Relaxed structures from a DFT study of an adlayer of OH on Si-terminated NbSi2(10-12)

They can include metastable forms and reference structures, such as a clean host or a free molecule. Learned potentials proposed many of the starting structures, and made any amorphous part.

A slab (H24Nb27O24Si60), relaxed in rev-vdW-DF2 with the first 45 atoms held:
135
Lattice="14.3393 0 0 -4.658 10.7008 0 0 0 25" pbc="T T F"
Si 10.837 1.617 6
Si 6.56 2.243 6.037
Si -0.275 5.184 6
Si 9.787 5.81 6.037
Si 2.952 8.751 6
Si -1.325 9.377 6.037
Si 13.782 0.504 6.487
Si 2.67 4.071 6.487
Si 5.897 7.638 6.487
Nb 8.364 0.541 6.881
Si 4.105 1.081 6.863
Nb 11.592 4.108 6.881
Si 7.332 4.648 6.863
Nb 0.479 7.674 6.881
Si 10.559 8.215 6.863
Nb 0.284 2.986 7.313
Nb 3.511 6.553 7.313
Nb 6.738 10.12 7.313
Nb 1.702 0.082 7.744
Nb 4.929 3.648 7.744
Nb 8.156 7.215 7.744
Si 9.119 3.031 7.763
Si -1.993 6.598 7.763
Si 1.234 10.165 7.763
Si 12.238 1.901 8.138
Si 1.126 5.468 8.138
Si 4.353 9.035 8.138
Si 6.803 2.023 8.588
Si 2.526 2.649 8.626
Si 10.03 5.59 8.588
Si 5.753 6.216 8.626
Si -1.082 9.157 8.588
Si 8.981 9.783 8.626
Si 9.748 0.911 9.076
Si -1.364 4.478 9.076
Si 1.863 8.045 9.076
Nb 4.331 0.947 9.47
Si 0.071 1.487 9.451
Nb 7.558 4.514 9.47
Si 3.298 5.054 9.451
Nb 10.785 8.081 9.47
Si 6.525 8.621 9.451
Nb 10.589 3.393 9.901
Nb -0.523 6.96 9.901
Nb 2.704 10.526 9.901
Nb 0.896 4.025 10.238
Nb 11.994 0.478 10.304
Si -2.802 10.562 10.34
Si 5.122 3.396 10.375
Si 8.324 7.004 10.357
Nb 4.152 7.612 10.418
Si 8.193 2.279 10.665
Si 11.461 5.871 10.678
Si 0.358 9.457 10.687
Si 2.79 2.445 11.243
Si 6.117 5.954 11.2
Si 1.745 6.604 11.246
Si 9.277 9.582 11.239
Si 12.864 3.068 11.253
Si 4.933 10.166 11.286
Si -2.191 8.461 11.627
Si 5.645 1.289 11.65
Si 8.937 4.914 11.674
Si 10.411 1.78 11.88
Si 2.477 9.009 11.982
Nb 0.337 1.38 12.063
Nb 3.537 4.921 12.055
Si -0.643 5.426 12.117
Nb 6.777 8.594 12.129
Nb 3.406 0.161 12.391
Nb 9.912 7.321 12.421
Nb 6.64 3.638 12.564
Si 12.538 0.253 12.839
Nb 7.871 0.946 12.809
Si 1.164 3.993 12.761
Nb 11.213 4.526 12.849
Nb 0.055 8 12.764
Si 4.667 7.174 12.992
Si 9.252 3.04 13.427
Si -2.091 6.771 13.613
O 1.48 0.152 13.716
O 4.521 3.619 13.705
O 8.022 7.42 13.842
Si 1.424 10.085 13.848
Si -3.739 9.214 14.09
O -0.211 9.751 14.11
Si 3.837 2.022 14.168
Si 2.559 6.033 14.15
Si 6.592 6.432 14.193
O 11.527 0.658 14.346
O 6.885 2.286 14.312
O 6.889 4.856 14.272
Si 5.842 9.924 14.302
Si -0.334 2.771 14.438
H 1.598 0.773 14.497
O 12.32 3.264 14.479
H 4.761 4.146 14.504
O 3.521 7.481 14.508
H 8.267 8.088 14.55
O 9.012 0.102 14.581
O 1.048 6.808 14.554
H 11.463 1.592 14.679
H 0.417 6.063 14.684
H 7.437 2.792 14.947
H 3.052 8.305 14.866
O 2.386 2.279 15.047
O 10.321 5.12 15.015
H -1.457 9.498 15.013
O 9.344 2.811 15.164
O 9.342 9.404 15.185
H 3.753 10.349 15.219
H 5.709 1.847 15.258
H 12.16 3.763 15.306
H 9.23 1.858 15.375
O -2.365 9.215 15.409
O 2.125 9.537 15.364
O 4.754 1.692 15.526
H 9.979 4.363 15.547
H 10.947 5.703 15.524
O -2.033 6.683 15.488
H 9.153 10.328 15.489
O -0.321 1.476 15.577
O 0.068 4.035 15.571
O 2.853 5.15 15.583
H 1.033 4.154 15.701
H -2.21 8.248 15.699
H -1.257 6.206 15.843
O 6.379 6.839 15.829
O 6.017 9.41 15.86
H 2.62 2.398 15.988
H 6.184 8.45 16.031
H 1.483 9.253 16.04
H 3.141 5.72 16.318
H 6.751 6.157 16.414
H -0.162 1.815 16.476

A slab (H24Nb27O24Si60), relaxed in rev-vdW-DF2 with the first 45 atoms held:
135
Lattice="14.3393 0 0 -4.658 10.7008 0 0 0 25" pbc="T T F"
Si 10.837 1.617 6
Si 6.56 2.243 6.037
Si -0.275 5.184 6
Si 9.787 5.81 6.037
Si 2.952 8.751 6
Si -1.325 9.377 6.037
Si 13.782 0.504 6.487
Si 2.67 4.071 6.487
Si 5.897 7.638 6.487
Nb 8.364 0.541 6.881
Si 4.105 1.081 6.863
Nb 11.592 4.108 6.881
Si 7.332 4.648 6.863
Nb 0.479 7.674 6.881
Si 10.559 8.215 6.863
Nb 0.284 2.986 7.313
Nb 3.511 6.553 7.313
Nb 6.738 10.12 7.313
Nb 1.702 0.082 7.744
Nb 4.929 3.648 7.744
Nb 8.156 7.215 7.744
Si 9.119 3.031 7.763
Si -1.993 6.598 7.763
Si 1.234 10.165 7.763
Si 12.238 1.901 8.138
Si 1.126 5.468 8.138
Si 4.353 9.035 8.138
Si 6.803 2.023 8.588
Si 2.526 2.649 8.626
Si 10.03 5.59 8.588
Si 5.753 6.216 8.626
Si -1.082 9.157 8.588
Si 8.981 9.783 8.626
Si 9.748 0.911 9.076
Si -1.364 4.478 9.076
Si 1.863 8.045 9.076
Nb 4.331 0.947 9.47
Si 0.071 1.487 9.451
Nb 7.558 4.514 9.47
Si 3.298 5.054 9.451
Nb 10.785 8.081 9.47
Si 6.525 8.621 9.451
Nb 10.589 3.393 9.901
Nb -0.523 6.96 9.901
Nb 2.704 10.526 9.901
Nb 0.899 4.019 10.239
Nb 11.998 0.458 10.305
Nb 4.111 7.612 10.324
Si 5.125 3.4 10.4
Si 8.348 6.994 10.408
Si -2.828 10.555 10.354
Si 11.458 5.866 10.649
Si 8.204 2.283 10.712
Si 0.356 9.478 10.673
Si 12.876 3.028 11.224
Si 1.748 6.612 11.226
Si 2.786 2.457 11.258
Si 6.065 5.974 11.275
Si 9.29 9.527 11.279
Si 4.936 10.16 11.281
Si -2.217 8.453 11.648
Si 5.659 1.266 11.7
Si 8.902 4.874 11.65
Si 10.464 1.79 11.901
Nb 3.533 4.955 12.034
Si -0.621 5.356 12.043
Si 2.528 9.029 12.003
Nb 0.312 1.357 12.121
Nb 6.726 8.511 12.104
Nb 3.375 0.165 12.39
Nb 6.67 3.675 12.568
Nb 9.944 7.181 12.616
Nb 11.222 4.539 12.743
Nb 0.096 8.047 12.719
Si 12.513 0.166 12.841
Si 1.166 3.966 12.785
Nb 7.909 0.94 12.88
Si 4.527 7.317 12.914
Si 9.36 3.002 13.507
Si -1.867 6.708 13.529
O 4.536 3.694 13.746
O 1.47 0.119 13.77
O 7.87 7.259 13.764
Si 1.425 10.12 13.878
Si 3.881 2.058 14.137
Si 2.478 6.064 14.112
O -0.275 9.761 14.143
Si 5.896 9.737 14.248
Si 7.097 5.656 14.271
O 10.133 5.722 14.342
Si -3.716 9.177 14.283
O 11.554 0.492 14.423
O 7.058 2.451 14.416
H 1.694 0.765 14.51
Si -0.506 2.793 14.477
O 12.266 3.556 14.505
H 4.577 4.281 14.542
O 1.033 6.938 14.522
O 3.462 7.518 14.469
H 8.067 7.819 14.549
O 4.44 10.608 14.643
H 2.972 8.332 14.819
H -1.023 9.561 14.859
H 11.522 3.096 14.977
H 10.757 6.029 15.031
O 5.641 6.152 14.961
H 0.311 6.428 14.96
O 2.446 2.207 15.077
H 7.594 2.897 15.105
H 12.156 0.834 15.17
H 5.812 1.929 15.201
O 9.702 2.768 15.193
O -1.674 6.429 15.268
O 9.323 9.502 15.316
H 3.805 10.186 15.267
O 4.866 1.661 15.422
H 9.562 1.824 15.423
H 8.89 5.277 15.447
O -2.353 9.131 15.405
O 2.065 9.535 15.401
O 2.754 5.164 15.528
H -1.59 5.473 15.486
H 1.089 4.021 15.63
H 5.709 6.932 15.556
H 9.271 10.437 15.634
O 13.499 1.512 15.687
O 0.124 3.852 15.655
O 7.931 5.339 15.681
O 6.171 8.94 15.722
H -2.213 8.236 15.786
H 2.683 2.281 16.022
H 1.442 9.095 16.007
H 7.062 9.071 16.097
H 3.152 5.677 16.254
H -0.745 1.918 16.57

A slab (H30Nb27O30Si60), relaxed in rev-vdW-DF2 with the first 45 atoms held:
147
Lattice="14.3393 0 0 -4.658 10.7008 0 0 0 25" pbc="T T F"
Si 10.837 1.617 6
Si 6.56 2.243 6.037
Si -0.275 5.184 6
Si 9.787 5.81 6.037
Si 2.952 8.751 6
Si -1.325 9.377 6.037
Si 13.782 0.504 6.487
Si 2.67 4.071 6.487
Si 5.897 7.638 6.487
Nb 8.364 0.541 6.881
Si 4.105 1.081 6.863
Nb 11.592 4.108 6.881
Si 7.332 4.648 6.863
Nb 0.479 7.674 6.881
Si 10.559 8.215 6.863
Nb 0.284 2.986 7.313
Nb 3.511 6.553 7.313
Nb 6.738 10.12 7.313
Nb 1.702 0.082 7.744
Nb 4.929 3.648 7.744
Nb 8.156 7.215 7.744
Si 9.119 3.031 7.763
Si -1.993 6.598 7.763
Si 1.234 10.165 7.763
Si 12.238 1.901 8.138
Si 1.126 5.468 8.138
Si 4.353 9.035 8.138
Si 6.803 2.023 8.588
Si 2.526 2.649 8.626
Si 10.03 5.59 8.588
Si 5.753 6.216 8.626
Si -1.082 9.157 8.588
Si 8.981 9.783 8.626
Si 9.748 0.911 9.076
Si -1.364 4.478 9.076
Si 1.863 8.045 9.076
Nb 4.331 0.947 9.47
Si 0.071 1.487 9.451
Nb 7.558 4.514 9.47
Si 3.298 5.054 9.451
Nb 10.785 8.081 9.47
Si 6.525 8.621 9.451
Nb 10.589 3.393 9.901
Nb -0.523 6.96 9.901
Nb 2.704 10.526 9.901
Nb 4.123 7.588 10.24
Nb 11.989 0.455 10.273
Nb 0.871 4.069 10.295
Si 5.131 3.429 10.416
Si 8.327 6.959 10.404
Si -2.774 10.517 10.354
Si 8.179 2.34 10.738
Si 11.413 5.933 10.773
Si 0.28 9.43 10.757
Si 2.801 2.413 11.114
Si 12.831 2.979 11.21
Si 9.315 9.514 11.153
Si 6.043 5.891 11.251
Si 1.742 6.709 11.264
Si 4.89 10.059 11.252
Si 5.69 1.265 11.673
Si 8.919 4.847 11.703
Si -2.142 8.453 11.713
Si 10.285 1.648 11.809
Si -0.83 5.276 11.836
Nb 3.528 4.881 12.029
Nb 0.291 1.321 12.058
Nb 6.671 8.404 12.077
Si 2.281 9.276 12.269
Nb 3.351 0.26 12.413
Nb 9.948 7.329 12.521
Nb 6.757 3.695 12.578
Si 1.464 3.567 12.748
Si 7.907 10.59 12.709
Si 4.468 7.147 12.783
Nb 7.936 0.909 12.854
Nb 11.157 4.446 12.872
Nb 0.073 8.074 13.062
O 10.65 2.35 13.341
O -0.485 6.002 13.326
O 3.279 8.277 13.549
O 1.426 0.224 13.697
O 7.886 7.309 13.717
H 11.209 1.868 14.038
H 2.514 7.761 13.988
Si 3.944 3.386 14.082
H -0.065 5.482 14.105
O 3.496 1.71 14.151
Si -0.764 2.299 14.276
O -1.562 3.783 14.266
Si 7.223 5.758 14.317
O 4.728 10.63 14.327
H 1.574 0.922 14.395
O 5.609 3.083 14.502
H 7.783 7.943 14.481
Si 5.378 9.077 14.492
Si -3.849 9.453 14.548
H 5.841 2.11 14.579
O 6.571 0.65 14.696
H 5.039 5.836 14.697
O 9.925 4.181 14.81
Si -2.827 6.793 14.833
O -1.479 7.846 14.805
H 3.852 1.164 14.935
Si 8.719 2.944 14.906
Si 0.911 9.889 14.88
H 9.498 0.577 15.128
H -1.714 4.37 15.107
O 12.284 1.546 15.18
H 9.515 5.001 15.208
O 5.842 6.092 15.213
H 12.585 0.635 15.41
O 0.461 2.285 15.445
O 0.655 5.26 15.415
H 8.296 9.529 15.368
O 9.151 10.037 15.367
H 1.282 4.509 15.484
Si 1.266 6.856 15.534
O 6.817 9.081 15.476
H 7.031 0.755 15.559
O 3.364 3.955 15.598
O 8.279 5.956 15.709
H -0.996 7.832 15.682
H 6.74 3.489 15.802
O 4.458 8.622 15.843
O -2.767 9.888 15.836
H -1.219 10.219 15.835
O -0.292 10.627 15.817
O 9.578 1.833 15.908
O -2.196 5.546 15.855
H 10.548 1.981 15.963
H 3.094 5.638 16.026
O 10.513 7.502 16.033
H 4.119 7.698 15.963
H 2.882 9.163 15.981
O 7.66 3.414 16.146
O 2.808 6.581 16.145
H 9.64 7.041 16.103
O 1.892 9.271 16.118
H 0.191 1.934 16.314
H 3.665 3.451 16.377
H 8.005 5.293 16.383
H 6.556 8.748 16.358
H -1.519 5.852 16.492
H -3.017 9.365 16.618
O 0.202 7.319 16.802
H 0.552 8.125 17.232

A slab (H30Nb27O30Si60), relaxed in rev-vdW-DF2 with the first 45 atoms held:
147
Lattice="14.3393 0 0 -4.658 10.7008 0 0 0 25" pbc="T T F"
Si 10.837 1.617 6
Si 6.56 2.243 6.037
Si -0.275 5.184 6
Si 9.787 5.81 6.037
Si 2.952 8.751 6
Si -1.325 9.377 6.037
Si 13.782 0.504 6.487
Si 2.67 4.071 6.487
Si 5.897 7.638 6.487
Nb 8.364 0.541 6.881
Si 4.105 1.081 6.863
Nb 11.592 4.108 6.881
Si 7.332 4.648 6.863
Nb 0.479 7.674 6.881
Si 10.559 8.215 6.863
Nb 0.284 2.986 7.313
Nb 3.511 6.553 7.313
Nb 6.738 10.12 7.313
Nb 1.702 0.082 7.744
Nb 4.929 3.648 7.744
Nb 8.156 7.215 7.744
Si 9.119 3.031 7.763
Si -1.993 6.598 7.763
Si 1.234 10.165 7.763
Si 12.238 1.901 8.138
Si 1.126 5.468 8.138
Si 4.353 9.035 8.138
Si 6.803 2.023 8.588
Si 2.526 2.649 8.626
Si 10.03 5.59 8.588
Si 5.753 6.216 8.626
Si -1.082 9.157 8.588
Si 8.981 9.783 8.626
Si 9.748 0.911 9.076
Si -1.364 4.478 9.076
Si 1.863 8.045 9.076
Nb 4.331 0.947 9.47
Si 0.071 1.487 9.451
Nb 7.558 4.514 9.47
Si 3.298 5.054 9.451
Nb 10.785 8.081 9.47
Si 6.525 8.621 9.451
Nb 10.589 3.393 9.901
Nb -0.523 6.96 9.901
Nb 2.704 10.526 9.901
Nb 11.984 0.45 10.273
Nb 0.867 4.03 10.266
Nb 4.098 7.607 10.29
Si 5.115 3.422 10.43
Si 8.348 6.956 10.4
Si -2.764 10.502 10.369
Si 8.158 2.365 10.774
Si 11.398 5.917 10.763
Si 0.267 9.448 10.855
Si 2.817 2.396 11.118
Si 12.83 2.949 11.204
Si 6.089 5.93 11.2
Si 9.339 9.502 11.168
Si 4.933 10.096 11.221
Si 1.676 6.516 11.283
Si 5.699 1.278 11.706
Si 8.92 4.857 11.72
Si 10.282 1.679 11.805
Si -0.852 5.222 11.759
Si -2.101 8.408 11.758
Si 2.369 8.786 11.845
Nb 3.489 4.861 12.029
Nb 0.293 1.307 12.057
Nb 6.709 8.439 12.087
Nb 3.38 0.244 12.469
Nb 9.974 7.309 12.522
Nb 6.719 3.776 12.575
Si 1.443 3.54 12.727
Si 4.63 7.033 12.728
Si 7.903 10.613 12.674
Nb 7.968 0.935 12.891
Nb 11.172 4.406 12.854
Nb 0.114 7.844 13.097
O -0.631 5.829 13.347
O 2.724 9.645 13.253
O 10.656 2.351 13.35
O 1.404 0.183 13.72
O 7.933 7.418 13.754
H 11.176 1.828 14.041
H -0.228 5.216 14.034
Si 3.95 3.485 14.089
H 3.074 9.155 14.124
O 3.366 1.866 14.154
O 9.505 0.089 14.315
Si -0.799 2.155 14.275
O 12.75 3.635 14.315
Si 7.193 5.902 14.34
Si 5.426 9.195 14.346
Si -3.817 9.346 14.393
H 1.427 0.861 14.458
O 5.608 3.2 14.492
H 8.065 8.127 14.456
Si 0.287 10.502 14.518
H 5.87 2.233 14.656
O 6.37 0.819 14.804
O 9.907 4.196 14.8
Si -2.838 6.736 14.819
Si 8.745 2.928 14.929
H 5.033 6.044 14.88
O -1.455 7.74 14.866
O 0.987 9.054 14.952
H 3.473 1.452 15.064
H -1.714 4.253 15.138
H 9.442 5.025 15.121
O 3.972 8.618 15.057
O 8.966 9.584 15.078
H 9.542 0.617 15.188
O 12.249 1.37 15.175
Si 1.34 6.486 15.225
H 12.385 0.399 15.273
O 5.874 6.263 15.338
O 0.738 4.919 15.403
H 3.749 7.704 15.409
O 0.432 2.056 15.454
H 1.355 4.167 15.506
H 6.749 0.67 15.696
O 3.439 3.94 15.685
O 8.289 5.982 15.715
H -0.949 7.55 15.706
O 6.433 9.141 15.696
H 6.755 3.563 15.754
O -2.118 5.478 15.821
O -2.96 9.751 15.85
H 3.24 5.525 15.921
O 2.88 6.459 15.904
H 0.772 8.695 15.856
O 4.121 0.217 15.961
O 9.599 1.899 16.012
H 10.579 1.968 15.992
H -1.41 10.425 16.026
O 7.659 3.448 16.128
H 9.62 6.944 16.107
O 10.554 7.279 16.149
H 8.977 9.515 16.05
H 0.136 1.76 16.334
H 6.173 8.4 16.275
H 3.941 3.509 16.4
H 8.016 5.279 16.351
H -3.055 8.991 16.459
H 11.616 5.294 16.56
O 0.487 7.252 16.561
H 0.637 6.849 17.432

A slab (H30Nb27O30Si60), relaxed in rev-vdW-DF2 with the first 45 atoms held:
147
Lattice="14.3393 0 0 -4.658 10.7008 0 0 0 25" pbc="T T F"
Si 10.837 1.617 6
Si 6.56 2.243 6.037
Si -0.275 5.184 6
Si 9.787 5.81 6.037
Si 2.952 8.751 6
Si -1.325 9.377 6.037
Si 13.782 0.504 6.487
Si 2.67 4.071 6.487
Si 5.897 7.638 6.487
Nb 8.364 0.541 6.881
Si 4.105 1.081 6.863
Nb 11.592 4.108 6.881
Si 7.332 4.648 6.863
Nb 0.479 7.674 6.881
Si 10.559 8.215 6.863
Nb 0.284 2.986 7.313
Nb 3.511 6.553 7.313
Nb 6.738 10.12 7.313
Nb 1.702 0.082 7.744
Nb 4.929 3.648 7.744
Nb 8.156 7.215 7.744
Si 9.119 3.031 7.763
Si -1.993 6.598 7.763
Si 1.234 10.165 7.763
Si 12.238 1.901 8.138
Si 1.126 5.468 8.138
Si 4.353 9.035 8.138
Si 6.803 2.023 8.588
Si 2.526 2.649 8.626
Si 10.03 5.59 8.588
Si 5.753 6.216 8.626
Si -1.082 9.157 8.588
Si 8.981 9.783 8.626
Si 9.748 0.911 9.076
Si -1.364 4.478 9.076
Si 1.863 8.045 9.076
Nb 4.331 0.947 9.47
Si 0.071 1.487 9.451
Nb 7.558 4.514 9.47
Si 3.298 5.054 9.451
Nb 10.785 8.081 9.47
Si 6.525 8.621 9.451
Nb 10.589 3.393 9.901
Nb -0.523 6.96 9.901
Nb 2.704 10.526 9.901
Nb 11.993 0.467 10.276
Nb 4.108 7.589 10.258
Si -2.779 10.544 10.331
Si 5.144 3.428 10.406
Nb 0.871 4.082 10.354
Si 8.317 6.96 10.394
Si 8.168 2.343 10.742
Si 11.391 5.92 10.748
Si 0.307 9.435 10.736
Si 2.8 2.433 11.134
Si 12.826 2.965 11.213
Si 9.331 9.533 11.168
Si 4.905 10.048 11.249
Si 6.069 5.911 11.254
Si 1.727 6.692 11.322
Si 5.707 1.275 11.641
Si -2.157 8.468 11.639
Si 8.91 4.861 11.697
Si 10.266 1.651 11.798
Si -0.89 5.259 11.799
Nb 3.582 4.847 12.007
Nb 0.323 1.375 12.075
Nb 6.718 8.435 12.122
Nb 3.39 0.243 12.348
Si 2.336 9.118 12.296
Nb 9.961 7.321 12.486
Nb 6.76 3.705 12.587
Si 7.917 10.645 12.687
Nb 7.922 0.852 12.817
Nb 11.124 4.417 12.835
Si 4.494 7.15 12.786
Si 1.434 3.751 12.938
Nb 0.007 8.081 13.002
O 10.577 2.36 13.338
O -0.75 6.075 13.288
O 1.467 0.167 13.61
O 3.325 8.233 13.565
O 7.962 7.361 13.751
Si 3.958 3.316 14.034
O 3.477 1.635 14.113
H 11.142 1.892 14.057
H -1.186 5.748 14.124
H 1.792 0.851 14.254
O -1.504 3.64 14.339
Si 7.234 5.817 14.34
O 4.62 10.656 14.32
Si -0.809 2.061 14.352
H 8.17 8.05 14.445
O 5.619 3.002 14.476
O 0.996 4.7 14.52
Si 5.644 9.308 14.483
Si -3.728 9.41 14.505
H 5.868 2.04 14.585
H 3.478 8.389 14.572
O 6.558 0.538 14.688
H 0.062 4.456 14.73
H 5.039 5.809 14.665
O 9.917 4.191 14.834
Si -2.983 6.963 14.775
O -1.573 8.033 14.813
Si 0.797 9.844 14.811
H 3.847 1.114 14.915
Si 8.633 3.02 14.881
Si 1.286 6.544 14.932
O 9.018 9.647 14.957
H 9.387 0.647 15.087
O 12.125 1.469 15.143
H 12.428 4.005 15.171
H 9.55 5.023 15.24
O 5.816 6.058 15.233
H 11.997 0.515 15.436
H 7.116 0.536 15.494
O -2.143 5.661 15.535
H 1.033 2.554 15.617
O 3.438 3.761 15.625
O 4.639 8.484 15.613
O 0.248 1.974 15.685
H 3.006 5.356 15.721
O 2.747 6.319 15.667
H -1.074 7.908 15.655
H 6.68 3.541 15.795
O 8.25 5.997 15.752
H 4.915 7.553 15.781
O 6.684 9.818 15.786
O -0.318 10.657 15.835
O 9.454 1.861 15.885
H 8.782 9.674 15.902
O -2.927 9.997 15.918
H -1.233 10.263 15.941
H 10.419 2.019 15.963
O 1.699 8.988 15.959
O 7.597 3.485 16.149
H -1.382 5.937 16.119
O 10.468 7.463 16.118
H 9.577 7.033 16.152
H 1.251 0.082 16.257
H 4.087 3.528 16.313
O 0.196 6.485 16.309
H 7.97 5.31 16.401
H 6.161 9.698 16.601
H 1.673 9.308 16.879
H 0.701 6.354 17.131

A slab (H30Nb27O30Si60), relaxed in rev-vdW-DF2 with the first 45 atoms held:
147
Lattice="14.3393 0 0 -4.658 10.7008 0 0 0 25" pbc="T T F"
Si 10.837 1.617 6
Si 6.56 2.243 6.037
Si -0.275 5.184 6
Si 9.787 5.81 6.037
Si 2.952 8.751 6
Si -1.325 9.377 6.037
Si 13.782 0.504 6.487
Si 2.67 4.071 6.487
Si 5.897 7.638 6.487
Nb 8.364 0.541 6.881
Si 4.105 1.081 6.863
Nb 11.592 4.108 6.881
Si 7.332 4.648 6.863
Nb 0.479 7.674 6.881
Si 10.559 8.215 6.863
Nb 0.284 2.986 7.313
Nb 3.511 6.553 7.313
Nb 6.738 10.12 7.313
Nb 1.702 0.082 7.744
Nb 4.929 3.648 7.744
Nb 8.156 7.215 7.744
Si 9.119 3.031 7.763
Si -1.993 6.598 7.763
Si 1.234 10.165 7.763
Si 12.238 1.901 8.138
Si 1.126 5.468 8.138
Si 4.353 9.035 8.138
Si 6.803 2.023 8.588
Si 2.526 2.649 8.626
Si 10.03 5.59 8.588
Si 5.753 6.216 8.626
Si -1.082 9.157 8.588
Si 8.981 9.783 8.626
Si 9.748 0.911 9.076
Si -1.364 4.478 9.076
Si 1.863 8.045 9.076
Nb 4.331 0.947 9.47
Si 0.071 1.487 9.451
Nb 7.558 4.514 9.47
Si 3.298 5.054 9.451
Nb 10.785 8.081 9.47
Si 6.525 8.621 9.451
Nb 10.589 3.393 9.901
Nb -0.523 6.96 9.901
Nb 2.704 10.526 9.901
Nb 4.118 7.6 10.248
Nb 11.985 0.465 10.273
Nb 0.869 4.065 10.303
Si -2.776 10.522 10.339
Si 5.133 3.436 10.419
Si 8.32 6.957 10.392
Si 8.168 2.346 10.745
Si 11.433 5.901 10.729
Si 0.305 9.437 10.759
Si 2.798 2.412 11.119
Si 12.834 2.974 11.212
Si 6.065 5.904 11.245
Si 9.296 9.507 11.167
Si 1.747 6.733 11.302
Si 4.901 10.059 11.252
Si 5.684 1.278 11.667
Si 8.919 4.84 11.698
Si -2.112 8.439 11.656
Si 10.269 1.659 11.814
Si -0.823 5.283 11.837
Nb 3.528 4.885 12.023
Nb 0.3 1.302 12.059
Nb 6.706 8.438 12.116
Si 2.325 9.168 12.323
Nb 3.357 0.241 12.383
Nb 9.993 7.283 12.454
Nb 6.755 3.715 12.599
Si 7.903 10.641 12.704
Nb 7.912 0.882 12.836
Si 1.442 3.567 12.753
Si 4.53 7.144 12.767
Nb 11.157 4.456 12.869
Nb 0.053 8.091 13.072
O 10.579 2.407 13.329
O -0.562 6.02 13.349
O 1.438 0.088 13.613
O 3.423 8.262 13.594
O 7.976 7.367 13.709
H 11.161 1.965 14.071
Si 3.892 3.369 14.055
H -0.116 5.483 14.1
O 3.434 1.681 14.178
H 1.666 0.754 14.307
Si -0.809 2.193 14.309
O -1.506 3.74 14.252
Si 7.244 5.86 14.337
O 4.583 10.694 14.345
H 3.022 7.798 14.381
H 8.212 8.097 14.37
O 5.537 3.103 14.53
Si -3.734 9.239 14.533
Si 5.583 9.334 14.543
H 5.798 2.137 14.623
H 5.06 5.84 14.624
O 6.521 0.686 14.683
Si -2.805 6.75 14.746
O 9.895 4.246 14.83
O -1.575 7.973 14.79
H 3.841 1.147 14.941
Si 8.601 3.09 14.876
O 8.992 9.511 14.892
Si 0.915 9.882 14.853
H 9.373 0.711 15.091
O 12.135 1.577 15.105
H -1.638 4.308 15.092
O 5.815 6.115 15.211
H 9.535 5.07 15.252
H 11.992 0.625 15.407
H 1.413 4.704 15.412
O 0.634 5.302 15.41
Si 1.098 6.962 15.45
H 7.015 0.743 15.532
H 1.101 2.525 15.496
O 0.265 2.034 15.614
O 3.221 3.959 15.551
H 3.025 5.828 15.741
H -1.135 7.971 15.688
H 6.654 3.629 15.831
O -2.143 5.573 15.797
O 8.253 6.072 15.754
O 2.725 6.766 15.816
O 4.698 8.606 15.805
H 8.578 9.689 15.76
O 6.708 9.951 15.759
O -0.288 10.591 15.843
O 9.433 1.926 15.86
O 10.507 7.481 15.902
H 4.89 7.655 15.938
O -2.931 9.916 15.908
H -1.2 10.191 15.898
H 10.39 2.122 15.962
H 9.61 7.059 15.982
H 2.897 9.108 15.977
O 1.932 9.309 16.097
O 7.581 3.555 16.153
H -3.433 10.673 16.269
H 3.653 3.638 16.365
H 7.975 5.411 16.428
H -1.577 5.91 16.519
H 6.24 9.829 16.608
O 0.137 7.369 16.806
H 0.492 8.158 17.258
